Relaxed surfaces of MgAl2C2 (P-3m1)

Miller indices refer to the conventional cell with roughly a = 3.4 Å, c = 5.8 Å. A slab's termination, or an adsorbate's site, needn't be the most stable one. Unless it was free, the lattice is the bulk crystal's, which may come from another functional.

A (11-20) slab (14 Al, 14 C and 7 Mg atoms), relaxed in r2SCAN+rVV10:
35
Lattice="5.7714 0 0 0 5.8368 0 0 0 24.4296" pbc="T T F"
Al 2.137 0.921 7.196
C 4.151 0.979 7.206
C 1.62 4.858 7.206
Al 3.634 4.915 7.196
Mg 0 2.918 7.329
Mg 0 0 8.668
C 1.528 1.965 8.817
C 4.243 3.872 8.817
Al 3.742 1.938 8.863
Al 2.03 3.899 8.863
Al 2.002 0.952 10.521
C 4.192 0.986 10.546
C 1.58 4.851 10.546
Al 3.769 4.885 10.521
Mg 0 2.918 10.557
Mg 0 0 12.215
C 1.545 1.947 12.215
Al 3.729 1.942 12.215
Al 2.043 3.895 12.215
C 4.227 3.89 12.215
Al 2.002 0.952 13.909
C 4.192 0.986 13.883
Mg 0 2.918 13.872
C 1.58 4.851 13.883
Al 3.769 4.885 13.909
Al 3.742 1.938 15.567
C 1.528 1.965 15.612
Al 2.03 3.899 15.567
C 4.243 3.872 15.612
Mg 0 0 15.762
Mg 0 2.918 17.101
Al 2.137 0.921 17.234
C 4.151 0.979 17.224
C 1.62 4.858 17.224
Al 3.634 4.915 17.234

A (11-20) slab (20 Al, 20 C and 10 Mg atoms), relaxed in r2SCAN+rVV10 with the first 20 atoms held:
50
Lattice="5.7714 0 0 0 5.8368 0 0 0 29.4844" pbc="T T F"
Mg 0 0 12.215
C 1.557 1.946 12.215
Al 3.75 1.946 12.215
Al 2.022 3.891 12.215
C 4.214 3.891 12.215
Al 2.022 0.973 13.9
C 4.214 0.973 13.9
Mg 0 2.918 13.9
C 1.557 4.864 13.9
Al 3.75 4.864 13.9
Mg 0 0 15.585
C 1.557 1.946 15.585
Al 3.75 1.946 15.585
Al 2.022 3.891 15.585
C 4.214 3.891 15.585
Al 2.022 0.973 17.27
C 4.214 0.973 17.27
Mg 0 2.918 17.27
C 1.557 4.864 17.27
Al 3.75 4.864 17.27
Al 2.138 0.923 7.199
C 4.152 0.978 7.208
C 1.619 4.858 7.208
Al 3.634 4.914 7.199
Mg 0 2.918 7.328
Mg 0 0 8.669
C 1.531 1.964 8.82
C 4.241 3.872 8.82
Al 3.744 1.937 8.865
Al 2.027 3.899 8.865
Al 2.005 0.956 10.524
C 4.199 0.981 10.549
Mg 0 2.918 10.548
C 1.573 4.855 10.549
Al 3.767 4.881 10.524
Mg 0 0 18.936
C 1.573 1.937 18.935
C 4.199 3.9 18.935
Al 3.767 1.963 18.961
Al 2.005 3.874 18.961
Al 2.027 0.981 20.619
Al 3.744 4.856 20.619
C 4.241 0.954 20.665
C 1.531 4.883 20.665
Mg 0 2.918 20.815
Mg 0 0 22.156
C 1.619 1.94 22.276
Al 3.634 1.995 22.286
Al 2.138 3.841 22.286
C 4.152 3.897 22.276
